Relaxed crystal structures

B (Pnnm), relaxed in r2SCAN+rVV10:
{"group": "Pnnm", "cell": {"a": 5.029, "b": 5.597, "c": 6.929}, "sites": [["B", "4g", 0.148, 0.229, 0], ["B", "4g", 0.3301, 0.9804, 0], ["B", "4g", 0.3358, 0.4923, 0], ["B", "8h", 0.1532, 0.4072, 0.2083], ["B", "8h", 0.1605, 0.7193, 0.1254]]}

YWB4 (Pbam), relaxed in r2SCAN+rVV10:
{"group": "Pbam", "cell": {"a": 6.022, "b": 11.637, "c": 3.612}, "sites": [["Y", "4g", 0.1272, 0.1494, 0], ["W", "4g", 0.1298, 0.4161, 0], ["B", "4h", 0.024, 0.6931, 0.5], ["B", "4h", 0.1137, 0.5473, 0.5], ["B", "4h", 0.134, 0.9681, 0.5], ["B", "4h", 0.2138, 0.8138, 0.5]]}

ThOs4B4 (P42/n), relaxed in r2SCAN+rVV10:
{"group": "P4_2/n", "origin": 2, "cell": {"a": 7.582, "c": 3.989}, "sites": [["Th", "2a", 0.25, 0.25, 0.25], ["Os", "8g", 0.105, 0.6432, 0.1409], ["B", "8g", 0.0305, 0.913, 0.1408]]}
